Relaxed structures: amorphous SiO2/HfO2 with an oxide layer of 50% Li and 50% Pr

Each slab has the added oxide between SiO2 below and HfO2 above. Learned potentials melted, quenched and relaxed it. DFT then relaxed only its middle, for up to 12 steps.

A slab (Hf24Li4O104Pr4Si24), relaxed in r2SCAN:
160
Lattice="10.5 0 0 0 10.5 0 0 0 28" pbc="T T F"
O 10.209 9.089 5.107
O 7.659 10.104 5.097
O 9.969 1.146 5.194
O 5.818 1.536 5.212
O 5.078 9.391 5.172
O 4.571 6.675 5.288
O 2.568 8.235 5.307
O 1.618 2.688 5.457
Si 9.177 10.267 5.627
Si 6.171 0 5.673
O 4.926 4.071 5.658
O 2.42 5.132 5.698
O 7.561 3.459 5.846
Si 4.148 8.184 5.761
Si 1.2 8.951 5.821
O 1.77 10.483 5.833
Si 0.911 1.338 5.963
Si 6.017 2.934 6.051
Si 4.015 5.354 6.076
Si 1.333 4.062 6.292
O 10.188 4.301 6.298
Si 8.727 3.839 6.936
O 0.701 8.116 7.125
O 6.209 0.022 7.303
O 9.097 10.41 7.267
O 4.386 8.223 7.384
O 0.667 1.459 7.563
O 5.759 2.565 7.622
O 4.184 5.686 7.685
O 1.819 3.884 7.813
O 8.077 5.046 7.797
O 8.884 2.545 7.909
Si 9.695 1.157 8.153
Si 5.887 1.155 8.413
Si 4.749 7.035 8.444
Li 2.613 2.237 8.537
O 4.183 1.016 8.718
O 6.361 6.863 8.654
Si 0.97 7.788 8.66
O 1.273 6.221 8.916
Si 7.548 5.841 9.101
O 2.275 8.702 9.073
Si 1.263 4.61 9.28
O 8.533 6.976 9.634
O 10.397 8.521 9.57
O 9.577 0.814 9.692
O 10.396 4.134 9.837
O 4.224 7.375 9.936
O 6.178 0.815 9.988
O 2.509 4.028 10.19
Si 4.483 0.771 10.315
O 7.337 4.796 10.309
Si 3.091 8.452 10.46
Si 9.395 7.854 10.622
O 4.044 9.805 10.79
O 4.894 4.64 10.922
O 3.959 2.05 11.082
Si 9.551 0.211 11.185
Si 3.679 3.665 11.248
O 8.706 9.272 11.179
Li 9.254 4.106 11.361
O 0.561 0.01 11.679
Si 6.35 4.964 11.668
O 2.17 7.993 11.651
O 9.969 6.963 11.797
Pr 6.35 8.92 12.038
O 8.806 1.205 12.216
O 6.477 6.479 12.18
O 6.704 3.748 12.632
O 3.342 3.72 12.817
Hf 0.858 7.323 13.154
O 5.585 0.278 13.293
O 4.628 8.257 13.29
Si 1.029 10.468 13.272
O 2.6 10.477 13.301
O 9.63 3.479 13.413
Si 9.384 1.918 13.609
O 2.18 5.885 13.557
Si 3.4 4.913 13.939
O 0.364 9.12 13.895
O 0.341 1.256 13.973
O 7.337 8.304 14.006
O 4.892 5.385 14.217
Pr 6.035 2.325 14.331
Hf 4.112 9.944 14.442
Hf 5.823 7.16 14.602
O 10.295 6.586 14.672
O 8.36 1.51 14.794
Pr 0.426 4.445 15.164
O 2.899 4.222 15.294
O 4.232 1.243 15.441
O 4.595 8.322 15.729
Pr 8.939 8.296 15.783
O 2.443 9.834 16.148
O 6.967 6.782 16.314
O 6.757 2.655 16.551
O 6.917 9.987 16.653
O 1.707 2.761 16.764
Hf 8.22 1.06 16.893
O 2.425 6.425 17.007
Hf 2.985 1.119 17.06
O 9.571 10.126 17.197
Hf 3.209 4.438 17.283
Hf 3.267 8.351 17.323
O 0.044 4.759 17.408
O 5.047 5.016 17.679
O 9.807 7.434 17.779
O 9.347 2.314 17.906
O 4.144 2.668 17.892
O 4.117 10.238 18.052
Hf 6.444 6.451 18.221
Hf 6.067 3.111 18.317
O 4.944 7.835 18.319
Hf 0.563 2.934 18.423
Hf 0.8 6.432 18.367
Hf 5.996 9.721 18.385
Li 0.789 10.017 18.574
Li 9.12 8.947 18.677
O 6.961 1.142 18.767
O 1.74 1.201 18.8
O 1.892 8.208 18.844
O 2.026 4.573 18.926
O 7.262 4.675 18.895
O 7.379 8.22 18.904
O 0.706 2.901 20.523
O 5.957 2.903 20.527
O 0.711 6.404 20.526
O 5.96 6.402 20.526
O 0.709 9.906 20.526
O 5.96 9.905 20.528
O 3.235 2.903 20.725
O 8.485 2.902 20.723
O 3.238 6.401 20.724
O 8.488 6.402 20.721
O 3.238 9.903 20.724
O 8.486 9.903 20.73
Hf 2.124 1.152 21.009
Hf 7.374 1.152 21.013
Hf 2.124 4.652 21.01
Hf 7.373 4.652 21.01
Hf 2.126 8.152 21.01
Hf 7.375 8.152 21.012
Hf 4.709 2.902 22.114
Hf 9.961 2.901 22.111
Hf 4.712 6.401 22.113
Hf 9.96 6.401 22.111
Hf 4.711 9.903 22.113
Hf 9.964 9.901 22.114
O 0.759 1.153 22.483
O 3.566 1.153 22.536
O 6.008 1.154 22.485
O 8.818 1.154 22.538
O 0.756 4.652 22.481
O 3.565 4.653 22.539
O 6.007 4.651 22.483
O 8.816 4.652 22.534
O 8.817 8.15 22.538
O 0.758 8.154 22.482
O 3.568 8.153 22.535
O 6.008 8.151 22.484

A slab (Hf24Li4O104Pr4Si24), relaxed in r2SCAN:
160
Lattice="10.5 0 0 0 10.5 0 0 0 29" pbc="T T F"
O 7.376 3.233 5.371
O 6.539 0.26 5.779
Si 7.037 1.801 6.156
O 9.09 5.178 6.271
O 6.461 5.6 6.325
Si 7.638 4.477 6.412
O 8.537 1.467 6.684
O 10.352 9.984 6.74
O 4.227 7.091 6.785
O 6.605 8.215 6.843
O 5.668 2.308 6.896
O 0.634 2.072 6.964
O 10.481 7.232 6.999
Si 6.073 9.755 6.995
O 4.453 9.65 7.133
Si 5.798 6.813 7.154
Si 9.944 0.983 7.27
O 2.06 8.692 7.266
O 3.15 3.108 7.361
O 0.946 4.693 7.373
Si 10.15 5.696 7.396
Si 0.469 8.68 7.516
Si 3.575 8.362 7.603
Si 1.544 3.213 7.702
O 7.687 3.846 7.91
Si 4.573 2.698 8.022
O 6.627 10.364 8.411
O 5.784 6.479 8.761
O 9.738 0.863 8.871
O 5.279 3.87 8.936
O 9.519 5.755 8.89
O 4.537 1.378 8.978
O 0.088 8.867 9.098
O 3.736 7.984 9.191
O 1.504 2.949 9.29
Si 6.876 3.673 9.294
Si 5.978 0.838 9.543
O 7.011 2.083 9.654
Si 10.438 10.273 9.932
Si 4.979 7.167 9.982
O 1.417 0.486 10.212
Si 9.791 5.463 10.413
O 9.375 3.88 10.492
Si 1.532 2.048 10.645
O 6.907 4.464 10.699
O 0.863 5.784 10.664
O 6.01 8.191 10.781
O 5.636 0.268 10.976
O 4.752 5.941 11.05
O 9.818 9.963 11.362
O 8.864 6.276 11.47
O 2.833 2.229 11.597
O 2.752 7.492 11.66
O 0.364 2.383 11.778
Si 5.758 4.882 11.796
Si 5.978 9.437 11.811
Si 9.387 3.039 11.874
Si 1.576 6.416 11.976
Li 3.382 0.41 12.106
O 8.268 1.904 12.109
O 4.993 3.696 12.602
O 4.642 9.297 12.675
O 7.226 9.911 12.747
O 2.049 5.138 12.871
O 6.73 5.596 12.907
Si 8.35 5.71 12.914
O 0.504 7.106 12.937
Si 3.297 8.402 12.931
O 9.166 4.209 13.045
O 2.244 9.616 13.058
Si 7.831 0.858 13.285
Hf 2.918 3.406 13.282
Pr 0.041 9.298 13.432
O 3.774 7.354 14.026
O 9.098 0.566 14.248
O 8.755 6.49 14.246
O 6.796 1.68 14.265
O 3.682 1.908 14.583
O 1.337 3.044 14.566
O 3.984 4.534 14.792
Hf 5.4 3.058 14.94
Pr 0.376 5.534 14.879
O 1.488 7.644 15.496
Li 7.815 5.792 15.71
Hf 3.487 6.342 15.701
O 6.661 4.339 15.792
O 1.851 10.232 15.759
Hf 2.022 1.729 15.896
Pr 8.565 2.097 16.102
O 9.477 4.279 16.189
Si 2.088 8.8 16.476
O 2.068 5.224 16.582
Li 5.737 0.351 16.724
O 3.601 8.184 16.709
O 5.414 2.445 16.9
O 0.228 1.571 17.032
O 7.587 0.392 17.223
O 4.473 5.753 17.375
O 10.421 6.57 17.498
O 2.646 2.591 17.579
O 7.626 6.046 17.601
Hf 6.093 4.456 17.763
O 4.263 10.482 17.853
O 1.544 8.863 18.041
Hf 9.478 4.849 18.057
Hf 2.784 4.702 18.341
O 7.876 3.547 18.355
Hf 4.265 1.657 18.793
O 0.657 3.853 18.774
Hf 0.685 1.869 18.946
O 4.527 3.74 18.931
O 6.434 8.802 18.863
Pr 4.154 8.388 19.011
Hf 0.357 7.603 19.062
O 9.103 8.709 19.11
Hf 7.753 10.383 19.055
Hf 7.556 7.194 19.21
O 2.251 6.375 19.472
O 9.413 1.086 19.618
O 2.412 1.147 19.68
O 6.077 1.069 19.669
O 5.92 6.189 19.681
O 9.348 6.158 19.736
Li 7.537 3.115 20.077
O 0.639 4.682 21.321
O 4.133 4.683 21.32
O 7.636 4.687 21.315
O 0.634 9.933 21.318
O 4.142 9.934 21.316
O 7.633 9.935 21.318
O 0.635 1.958 21.518
O 4.139 1.958 21.511
O 7.637 1.963 21.502
O 0.639 7.208 21.513
O 4.136 7.21 21.509
O 7.636 7.211 21.511
Hf 2.386 0.846 21.801
Hf 5.888 0.843 21.8
Hf 9.384 0.846 21.801
Hf 2.387 6.093 21.805
Hf 5.885 6.095 21.8
Hf 9.386 6.097 21.801
Hf 0.636 3.431 22.905
Hf 4.138 3.428 22.902
Hf 7.636 3.429 22.897
Hf 0.636 8.68 22.901
Hf 4.138 8.679 22.9
Hf 7.635 8.68 22.902
O 2.388 2.28 23.328
O 5.891 2.279 23.325
O 9.381 2.282 23.328
O 2.386 4.721 23.279
O 5.885 4.72 23.271
O 9.385 4.723 23.272
O 2.388 7.532 23.328
O 5.885 7.529 23.328
O 9.386 7.531 23.327
O 2.386 9.973 23.27
O 5.886 9.972 23.276
O 9.381 9.973 23.273

A slab (Hf24Li4O104Pr4Si24), relaxed in r2SCAN:
160
Lattice="10.5 0 0 0 10.5 0 0 0 29" pbc="T T F"
O 6.931 1.698 5.446
O 6.355 4.455 5.675
O 7.755 9.486 5.67
O 8.863 3.273 5.795
O 6.727 7.056 5.945
O 9.401 7.14 6.032
Si 7.271 3.165 6.09
Si 6.895 0.259 6.247
O 5.298 10.439 6.249
O 0.881 2.665 6.282
Si 8.002 7.991 6.331
O 4.234 6.1 6.36
Si 5.842 5.8 6.49
O 1.516 6.285 6.498
O 3.029 1.208 6.867
Si 10.006 3.238 6.932
O 3.01 3.944 6.89
Si 10.464 6.344 7.039
Si 2.876 5.554 7.083
Si 2.219 2.569 7.201
O 10.113 4.796 7.378
Si 4.367 0.51 7.453
O 7.133 3.147 7.702
O 7.339 0.576 7.806
O 8.03 8.326 7.916
O 6.109 5.636 8.078
O 9.803 2.257 8.25
O 5.075 1.674 8.355
O 4.183 9.731 8.415
O 10.271 7.116 8.463
Si 6.678 1.872 8.573
O 2.779 5.827 8.683
O 1.797 2.549 8.781
Si 8.895 7.682 9.121
Si 0.379 2.227 9.443
Si 6.3 6.316 9.541
O 5.46 7.71 9.614
Si 4.247 8.807 9.723
O 7.901 6.588 9.825
O 2.8 8.093 9.787
O 7.133 1.94 10.09
Si 2.504 6.535 10.113
O 0.511 0.873 10.31
O 9.272 8.755 10.26
O 10.36 3.366 10.455
O 4.204 3.346 10.739
O 1.072 6.192 10.814
O 6.028 5.363 10.856
O 3.631 6.002 11.126
O 4.48 9.747 11.053
Si 4.563 4.704 11.378
Si 7.349 1.531 11.639
Li 4.39 1.8 11.58
O 8.067 0.096 11.708
Si 9.065 9.312 11.779
Si 0.869 0.682 11.891
Si 9.917 3.203 11.986
O 2.466 0.54 12.146
Li 7.645 6.332 12.07
O 8.384 2.713 12.24
Si 0.752 5.762 12.356
O 2.617 8.405 12.423
Si 3.478 9.713 12.364
O 10.492 9.906 12.362
O 9.975 4.714 12.534
O 6.074 1.749 12.552
O 0.368 2.057 12.672
O 8.459 8.143 12.703
O 1.962 4.83 12.892
O 4.598 4.566 13.09
O 0.354 6.977 13.288
O 4.199 9.924 13.809
Si 3.175 4.905 13.948
O 7.525 5.8 13.951
Pr 6.706 3.43 14.169
O 3.437 6.36 14.547
Hf 9.058 7.224 14.496
Pr 2.01 8.239 14.599
O 2.818 3.922 15.169
Pr 5.673 6.754 15.322
O 10.237 8.777 15.315
O 4.553 1.949 15.413
O 10.269 5.897 15.642
Hf 4.317 0 15.763
O 8.229 2.907 15.817
O 7.687 7.889 15.76
O 2.206 10.211 16.083
O 5.771 4.489 16.157
O 3.979 8.388 16.207
Pr 0.194 3.26 16.287
O 6.138 10.114 16.531
Hf 4.094 3.402 16.718
Hf 0.26 9.759 17.021
Si 0.421 6.371 17.053
O 1.444 7.647 17.095
O 0.235 1.217 17.408
O 1.294 5.063 17.469
Hf 7.326 3.255 17.611
O 5.842 7.227 17.578
Hf 7.22 8.812 17.576
O 5.531 2.332 17.713
O 2.377 2.771 17.683
O 9.666 6.783 17.986
Hf 3.141 8.581 18.007
O 9.04 9.565 17.98
O 9.258 3.805 18.117
O 3.931 10.48 18.158
O 3.937 4.855 18.623
O 1.504 9.666 18.742
O 6.989 4.802 18.812
Hf 2.123 1.113 18.922
Li 9.565 2.088 18.995
Hf 5.603 0.944 19.166
Hf 5.494 6.142 19.155
O 6.655 9.81 19.233
Hf 1.958 4.281 19.281
Hf 8.925 5.555 19.298
O 7.439 2.021 19.382
O 3.936 7.579 19.554
O 3.808 2.029 19.742
O 0.792 2.467 19.692
O 7.458 7.15 19.67
Li 8.507 10.159 19.748
O 0.36 5.188 19.831
O 2.155 0.913 21.281
O 5.658 0.913 21.28
O 9.153 0.907 21.278
O 2.15 6.162 21.279
O 5.656 6.164 21.276
O 9.159 6.157 21.276
O 2.156 3.438 21.469
O 5.655 3.439 21.467
O 9.155 3.433 21.473
O 2.156 8.688 21.47
O 5.655 8.69 21.468
O 9.157 8.684 21.469
Hf 0.406 2.319 21.761
Hf 3.905 2.322 21.762
Hf 7.404 2.32 21.763
Hf 0.405 7.568 21.763
Hf 3.904 7.574 21.759
Hf 7.404 7.571 21.757
Hf 2.155 4.906 22.86
Hf 5.655 4.907 22.858
Hf 9.155 4.905 22.861
Hf 2.156 10.155 22.862
Hf 5.656 10.156 22.861
Hf 9.155 10.153 22.861
O 0.403 0.945 23.233
O 3.906 0.947 23.232
O 7.406 0.947 23.237
O 0.403 6.195 23.237
O 3.904 6.198 23.229
O 7.405 6.198 23.229
O 0.407 3.754 23.287
O 3.906 3.757 23.287
O 7.402 3.757 23.287
O 0.406 9.004 23.289
O 3.906 9.005 23.289
O 7.404 9.005 23.284

A slab (Hf24Li4O104Pr4Si24), relaxed in r2SCAN:
160
Lattice="10.5 0 0 0 10.5 0 0 0 29" pbc="T T F"
O 0.493 5.216 5.442
O 2.573 7.153 5.63
O 10.473 7.84 5.885
O 10.097 2.412 6.045
Si 1.056 6.641 6.067
O 5.292 7.533 6.149
O 3.752 9.564 6.182
O 7.954 8.522 6.295
Si 0.107 3.94 6.434
O 7.368 5.939 6.51
Si 3.743 7.962 6.482
O 5.491 1.182 6.648
Si 6.806 7.455 6.765
Si 9.496 8.738 6.837
O 10.063 10.273 6.772
O 2.925 1.389 6.921
Si 4.159 0.345 7.074
O 1.523 3.655 7.138
O 8.011 1.134 7.182
Si 9.605 1.288 7.154
O 6.892 3.44 7.302
O 9.396 4.462 7.372
Si 7.82 4.749 7.535
Si 6.64 1.864 7.579
O 1.114 6.364 7.659
Si 2.595 2.684 7.811
O 3.295 7.754 8.046
O 3.906 3.559 8.131
O 6.683 7.696 8.377
O 9.544 8.254 8.398
O 10.08 1.79 8.648
O 5.128 5.672 8.599
O 4.412 10.347 8.61
Si 2.109 6.927 8.791
O 6.284 1.548 9.145
O 7.615 5.301 9.053
O 2.072 2.208 9.248
Si 4.027 4.717 9.252
Si 6.416 6.373 9.261
O 2.718 5.625 9.535
Si 5.296 0.453 9.843
Si 0.512 2.369 9.827
O 1.376 7.926 9.769
Si 10.257 8.008 9.861
O 0.078 3.898 10.155
O 9.78 6.564 10.436
O 4.393 4.042 10.65
O 5.946 9.682 10.594
O 6.265 6.959 10.731
O 10.183 9.335 10.802
O 4.531 1.332 11.01
O 0.237 1.421 11.118
Si 10.022 5.094 11.163
Si 6.327 8.382 11.495
Si 4.814 2.85 11.648
O 8.566 4.614 11.725
O 6.419 3.011 11.842
Si 0.241 10.455 11.842
O 7.816 8.647 12.069
O 0.582 5.233 12.345
Si 7.287 4.176 12.583
O 1.612 10.44 12.705
O 5.342 8.22 12.755
Li 3.445 0.839 12.859
O 3.967 2.883 13.014
O 6.288 5.389 12.96
O 9.614 10.283 13.088
Si 8.587 9.014 13.457
Li 5.782 9.746 13.82
O 7.713 3.458 13.98
O 9.391 7.732 14.01
Hf 5.307 6.636 14.132
Pr 1.361 4.424 14.224
O 3.7 5.58 14.41
O 4.525 0.511 14.512
O 10.248 2.617 14.541
O 7.531 9.52 14.575
Pr 0.781 0.482 14.879
Si 8.95 3.458 15.046
Pr 4.626 3.458 15.237
O 9.504 4.985 15.257
O 4.844 8.497 15.34
O 2.393 2.361 15.595
O 6.128 5.615 15.636
Li 2.979 7.249 15.598
O 1.374 6.193 15.724
Si 4.22 9.99 15.71
Hf 9.985 7.018 15.791
O 0.069 9.051 16.054
O 2.646 9.818 16.055
O 8.294 2.683 16.313
Pr 7.121 9.171 16.846
O 8.276 7.099 16.943
O 5.048 0.065 17.071
O 3.228 4.208 17.328
O 0.781 0.712 17.475
Hf 1.923 2.465 17.531
O 5.829 3.736 17.462
O 0.632 4.008 17.487
Hf 6.825 5.762 17.487
O 2.923 7.491 17.514
Hf 1.445 9.023 17.633
O 0.373 7.262 17.745
O 5.734 7.445 17.695
Hf 1.829 5.777 17.866
O 8.188 0.415 18.003
Hf 7.41 2.461 18.081
O 8.226 4.486 18.32
O 3.431 2.096 18.806
Hf 4.492 4.016 19.031
O 3.168 9.445 19.018
Hf 4.561 0.357 19.106
Hf 9.918 0.649 19.063
Hf 4.351 7.596 19.072
Hf 9.951 3.984 19.151
O 3.325 5.749 19.32
O 5.87 5.584 19.442
Li 10.078 7.463 19.379
O 0.359 9.359 19.41
O 5.888 2.136 19.503
O 0.724 2.29 19.502
O 8.759 2.325 19.502
O 0.596 5.605 19.582
O 5.768 9.27 19.561
O 4.665 0.483 21.202
O 9.915 0.48 21.198
O 4.665 3.987 21.204
O 9.917 3.982 21.194
O 4.664 7.483 21.205
O 9.914 7.481 21.195
O 1.945 0.48 21.402
O 7.195 0.479 21.388
O 1.946 3.978 21.398
O 7.195 3.979 21.39
O 1.945 7.481 21.4
O 7.192 7.477 21.396
Hf 0.832 2.229 21.683
Hf 6.08 2.229 21.68
Hf 0.833 5.729 21.68
Hf 6.078 5.727 21.687
Hf 0.831 9.229 21.683
Hf 6.08 9.229 21.682
Hf 3.419 0.479 22.79
Hf 8.666 0.477 22.78
Hf 3.417 3.979 22.791
Hf 8.668 3.977 22.779
Hf 3.417 7.48 22.792
Hf 8.669 7.476 22.781
O 2.272 2.23 23.215
O 4.715 2.233 23.156
O 7.522 2.227 23.203
O 9.963 2.232 23.154
O 2.272 5.73 23.211
O 4.715 5.73 23.166
O 7.522 5.725 23.209
O 9.964 5.727 23.151
O 2.273 9.23 23.214
O 4.717 9.232 23.16
O 7.523 9.23 23.204
O 9.964 9.226 23.154

A slab (Hf24Li4O104Pr4Si24), relaxed in r2SCAN:
160
Lattice="10.5 0 0 0 10.5 0 0 0 28" pbc="T T F"
O 1.396 0.926 5
O 4.021 1.155 5.042
O 2.792 8.955 5.047
O 6.609 2.054 5.196
O 0.823 3.657 5.306
O 9.337 1.757 5.448
Si 2.76 0.124 5.461
O 4.261 6.503 5.497
O 4.731 3.863 5.571
Si 0.438 2.083 5.69
Si 5.057 2.26 5.728
O 1.676 6.366 5.895
Si 2.963 7.455 5.878
O 9.622 5.495 6.107
Si 7.914 2.068 6.201
Si 0.707 5.04 6.244
Si 5.08 5.308 6.295
O 6.716 5.609 6.308
O 8.079 3.522 6.905
Si 8.201 5.135 6.877
O 2.84 0.066 7.08
O 0.707 1.94 7.272
O 5.08 1.998 7.341
O 7.493 1.018 7.391
O 3.342 8.028 7.355
O 5.368 9.921 7.655
O 1.086 4.467 7.756
O 4.499 5.243 7.825
Si 3.788 9.513 7.848
Si 6.01 0.874 8.07
O 8.447 5.785 8.334
Si 0.792 3.009 8.475
O 5.95 7.126 8.933
O 9.83 2.922 9.159
Si 4.826 6.01 9.233
O 9.529 8.193 9.209
O 3.452 9.396 9.428
Si 9.071 6.648 9.524
O 5.989 1.119 9.638
Li 2.045 5.207 9.591
O 9.35 0.351 9.671
O 1.867 2.97 9.705
O 3.475 6.756 9.832
O 7.3 9.169 9.988
O 10.404 5.958 10.168
Si 8.901 9.388 10.16
Si 9.374 1.853 10.307
O 5.241 4.872 10.276
Si 6.628 7.718 10.309
Si 3.099 8.247 10.507
O 7.916 6.752 10.639
O 1.49 7.979 10.724
O 7.96 2.265 10.907
Si 6.489 1.553 11.143
O 2.606 0.928 11.206
Si 1.671 2.229 11.206
O 0.094 1.912 11.381
Si 0.747 6.7 11.365
O 5.499 7.702 11.401
O 5.441 2.688 11.639
O 1.864 5.579 11.669
O 9.345 9.236 11.721
Si 5.464 4.298 11.798
O 3.405 9.001 11.957
O 6.613 0.359 12.167
O 2.1 3.175 12.43
Si 2.74 10.438 12.508
O 6.742 4.814 12.555
O 4.165 4.767 12.695
O 10.344 7.025 12.671
Si 2.566 4.669 12.859
Si 9.277 8.314 13.059
O 1.348 10.299 13.211
O 7.8 7.764 13.342
Pr 5.668 9.121 13.263
O 3.896 0.434 13.534
O 2.124 5.22 14.274
Pr 7.106 5.786 14.496
O 9.891 8.794 14.467
Pr 0.31 0.527 15.059
O 9.098 2.082 15.113
O 9.201 4.98 15.062
Pr 0.391 6.557 15.164
O 5.678 7.596 15.27
O 5.823 10.384 15.291
Hf 4.355 1.259 15.351
Li 3.54 6.199 15.413
Li 7.355 1.187 15.498
O 2.311 1.944 15.543
O 5.792 2.677 15.46
O 2.339 7.663 15.718
Hf 9.242 3.46 16.435
Hf 5.863 8.862 16.823
O 0.701 4.624 16.889
O 7.363 4.81 16.871
O 3.945 10.178 16.935
O 3.908 4.774 16.961
O 7.588 10.078 17.032
O 0.839 9.822 17.054
O 4.12 2.256 17.237
Hf 2.202 3.139 17.186
O 0.195 2.117 17.349
Hf 5.88 3.372 17.397
Hf 2.542 8.634 17.366
O 7.782 2.385 17.514
Li 8.835 8.681 17.675
O 9.627 6.851 17.757
O 4.379 7.683 17.806
O 7.109 7.627 17.876
Hf 7.731 5.936 18.507
O 2.026 7.048 18.523
Hf 0.653 0.575 18.613
Hf 7.454 0.692 18.632
Hf 0.501 5.702 18.627
Hf 3.88 5.912 18.59
Hf 4.088 0.819 18.71
O 2.27 1.866 18.774
O 5.794 2.002 18.94
O 5.79 4.927 18.99
O 5.761 9.962 19.026
O 2.299 4.559 19.089
O 9.295 4.626 19.119
O 9.301 10.247 19.11
O 2.376 9.884 19.155
O 0.547 0.616 20.76
O 4.056 0.616 20.762
O 7.546 0.616 20.763
O 0.551 5.867 20.76
O 4.055 5.865 20.761
O 7.549 5.866 20.761
O 0.551 3.336 20.949
O 4.053 3.335 20.951
O 7.555 3.336 20.953
O 0.547 8.587 20.963
O 4.05 8.586 20.96
O 7.545 8.585 20.962
Hf 2.303 4.45 21.238
Hf 5.803 4.453 21.238
Hf 9.302 4.45 21.239
Hf 2.298 9.698 21.244
Hf 5.798 9.703 21.25
Hf 9.295 9.699 21.247
Hf 0.549 1.863 22.343
Hf 4.051 1.864 22.345
Hf 7.551 1.865 22.347
Hf 0.547 7.11 22.35
Hf 4.049 7.111 22.349
Hf 7.545 7.11 22.351
O 2.299 0.564 22.716
O 5.799 0.568 22.726
O 9.296 0.565 22.719
O 2.298 5.811 22.716
O 5.8 5.813 22.72
O 9.299 5.813 22.718
O 2.3 3.006 22.763
O 5.801 3.01 22.764
O 9.303 3.008 22.769
O 2.299 8.254 22.772
O 5.796 8.257 22.779
O 9.295 8.254 22.774

A slab (Hf24Li4O104Pr4Si24), relaxed in r2SCAN:
160
Lattice="10.5 0 0 0 10.5 0 0 0 28" pbc="T T F"
O 1.267 0.123 5.125
O 0.49 7.967 5.229
O 6.557 0.323 5.319
O 2.345 2.781 5.297
O 3.813 0.568 5.437
O 9.202 10.196 5.365
O 9.549 5.747 5.617
O 5.148 8.707 5.726
Si 0.176 9.542 5.697
Si 2.338 1.19 5.754
O 1.743 5.409 5.782
O 7.135 4.186 5.943
O 4.388 4.452 6.01
Si 0.481 6.482 6.015
O 7.004 6.656 6.038
Si 5.132 10.328 5.982
Si 2.765 4.144 6.152
Si 7.849 10.387 6.25
Si 8.097 5.47 6.318
Si 6.256 7.944 6.657
Si 5.749 4.013 6.833
O 7.51 8.94 6.921
O 1.971 1.234 7.338
O 0.181 9.492 7.311
O 5.652 2.505 7.387
O 7.8 0.941 7.511
O 5.297 0.058 7.608
O 0.517 6.892 7.589
O 2.685 3.723 7.722
O 8.501 5.274 7.894
O 5.387 7.601 7.987
Si 6.307 1.23 8.159
O 5.978 4.854 8.224
Si 0.326 8.301 8.379
Si 2.272 2.344 8.467
Si 5.548 6.257 8.976
O 0.943 2.54 9.33
O 9.507 8.4 9.286
O 1.592 8.536 9.4
O 3.501 1.947 9.474
Si 8.209 5.224 9.452
Li 9.459 10.271 9.543
O 7.914 3.67 9.585
O 6.577 1.385 9.732
O 4.157 6.068 9.802
O 6.998 6.319 9.855
O 9.166 1.503 10.32
Si 7.785 2.303 10.37
O 0.681 0.223 10.486
O 9.416 5.598 10.521
Li 8.485 7.624 10.632
Si 0.393 1.857 10.74
Si 1.743 9.475 10.758
Si 3.439 2.315 11.042
O 1.576 5.432 11.036
O 3.32 9.81 10.996
Si 3.245 5.492 11.073
O 3.704 3.93 11.247
O 10.386 3.284 11.451
Si 0.091 4.874 11.481
O 2.005 1.964 11.718
O 7.104 2.882 11.75
O 4.629 1.642 11.986
O 3.713 6.372 12.339
O 1.32 8.815 12.272
O 8.25 8.207 12.426
O 9.56 0.722 12.807
Si 5.954 2.28 12.752
Li 7.876 4.403 12.82
O 10.1 5.135 13.045
Pr 3.601 8.79 13.068
O 6.975 5.919 13.287
O 6.853 1.128 13.458
Si 7.32 7.468 13.529
O 5.352 3.363 13.729
Pr 9.947 9.152 13.7
Si 8.474 1.357 13.797
O 5.88 8.184 13.896
O 8.714 2.989 14.046
Pr 2.952 2.214 14.139
O 0.884 3.061 14.244
Si 10.107 3.965 14.265
Pr 4.837 5.664 14.322
O 3.117 7.322 14.87
O 8.304 7.602 14.88
O 3.517 0.03 14.97
O 8.607 0.359 15.063
O 3.339 4.167 15.23
Li 5.844 9.6 15.163
O 9.678 4.694 15.649
O 4.391 2.067 16.734
O 1.764 9.147 16.746
O 1.946 2.06 16.801
O 9.709 2.068 16.817
O 7.182 2.153 16.819
O 7.4 5.593 16.843
Hf 2.959 7.367 16.763
O 9.572 9.148 16.79
O 7 9.274 16.767
O 1.914 5.564 16.937
Hf 8.23 7.57 16.863
Hf 3.229 0.28 17.012
Hf 8.514 3.751 16.995
O 4.608 6.125 16.999
Hf 8.503 0.435 17.098
Hf 3.148 3.775 17.113
O 4.295 8.882 17.233
O 9.813 7.082 18.101
Hf 0.574 2.07 18.315
Hf 5.768 2.155 18.268
Hf 6 5.524 18.311
Hf 0.512 9.094 18.29
O 4.703 3.925 18.445
O 9.898 3.972 18.435
Hf 0.624 5.604 18.411
Hf 5.839 9.307 18.406
O 9.916 0.346 18.613
O 4.648 0.443 18.571
O 6.909 7.434 18.699
O 1.921 0.318 18.761
O 7.181 0.398 18.797
O 1.896 3.799 18.841
O 7.207 3.847 18.786
O 1.868 7.407 18.811
O 0.745 2.119 20.464
O 5.991 2.125 20.469
O 0.737 5.623 20.467
O 5.989 5.619 20.454
O 0.738 9.114 20.469
O 5.991 9.115 20.462
O 3.269 2.118 20.663
O 8.518 2.122 20.657
O 3.263 5.619 20.656
O 8.516 5.622 20.666
O 3.266 9.117 20.657
O 8.517 9.123 20.67
Hf 2.154 0.368 20.948
Hf 2.153 3.868 20.947
Hf 7.402 3.872 20.948
Hf 7.404 7.371 20.948
Hf 7.405 0.372 20.953
Hf 2.148 7.369 20.951
Hf 9.989 2.121 22.046
Hf 4.739 5.618 22.039
Hf 4.737 9.116 22.045
Hf 4.737 2.119 22.052
Hf 9.987 5.62 22.055
Hf 9.989 9.12 22.056
O 0.782 0.37 22.419
O 6.03 0.368 22.42
O 0.782 3.872 22.419
O 6.031 3.875 22.42
O 0.781 7.371 22.429
O 6.03 7.365 22.415
O 3.591 0.367 22.476
O 8.842 0.377 22.481
O 3.591 3.87 22.473
O 8.84 3.869 22.476
O 3.59 7.368 22.472
O 8.839 7.372 22.481
